Relaxed surfaces of La2Ir2Al (C2/c)

Miller indices refer to the conventional cell with roughly a = 10.2 Å, b = 5.7 Å, c = 7.8 Å, beta = 104.5°. A slab's termination, or an adsorbate's site, needn't be the most stable one. Unless it was free, the lattice is the bulk crystal's, which may come from another functional.

A (11-1) slab with N added as an adsorbate (4 Al, 8 Ir, 8 La and 1 N atoms), relaxed in RPBE with the first 10 atoms held:
21
Lattice="5.9139 0 0 1.4646 8.7607 0 0 0 23.3321" pbc="T T F"
La 2.073 3.628 6.659
Al 2.173 6.911 6.765
Ir 0.93 0.583 7.34
La 5.123 8.228 7.264
Ir 3.864 5.526 8.097
Ir 6.535 5.468 8.178
La 5.119 2.664 8.788
Ir 2.353 1.748 9.256
Al 2.333 4.302 9.784
La 2.314 7.786 9.817
La 5.236 5.867 11.039
Al 3.734 0.556 11.102
Ir 3.917 3.094 11.426
La 0.963 2.067 12.22
Ir 6.905 8.057 12.527
Ir 3.615 8.034 12.629
Ir 5.085 4.399 13.448
La 2.334 4.993 13.821
Al 5.305 6.804 14.025
N 2.034 2.74 14.196
La 3.781 1.478 14.347

A (11-1) slab with N added as an adsorbate (4 Al, 8 Ir, 8 La and 1 N atoms), relaxed in RPBE with the first 10 atoms held:
21
Lattice="5.9139 0 0 1.4646 8.7607 0 0 0 23.3321" pbc="T T F"
La 2.073 3.628 6.659
Al 2.173 6.911 6.765
Ir 0.93 0.583 7.34
La 5.123 8.228 7.264
Ir 3.864 5.526 8.097
Ir 6.535 5.468 8.178
La 5.119 2.664 8.788
Ir 2.353 1.748 9.256
Al 2.333 4.302 9.784
La 2.314 7.786 9.817
Al 3.714 0.531 11.09
La 5.21 5.724 11.055
Ir 3.744 3.048 11.533
La 0.902 2.22 12.193
Ir 6.895 8.137 12.608
Ir 3.595 8.074 12.691
N 2.883 3.063 13.518
Ir 4.983 4.311 13.568
La 2.251 5.336 13.745
Al 5.29 6.717 14.019
La 3.818 1.204 14.351

A (11-1) slab (4 Al, 8 Ir and 8 La atoms), relaxed in RPBE with the first 10 atoms held:
20
Lattice="5.9139 0 0 1.4646 8.7607 0 0 0 23.3321" pbc="T T F"
La 2.073 3.628 6.659
Al 2.173 6.911 6.765
Ir 0.93 0.583 7.34
La 5.123 8.228 7.264
Ir 3.864 5.526 8.097
Ir 6.535 5.468 8.178
La 5.119 2.664 8.788
Ir 2.353 1.748 9.256
Al 2.333 4.302 9.784
La 2.314 7.786 9.817
Al 3.769 0.517 11.047
La 5.259 5.799 11.016
Ir 3.763 3.066 11.574
La 0.988 2.159 12.039
Ir 3.699 8.064 12.745
Ir 6.951 8.124 12.658
Ir 5.158 4.253 13.493
La 2.455 5.358 13.572
Al 5.401 6.678 14.071
La 4.034 1.195 14.179
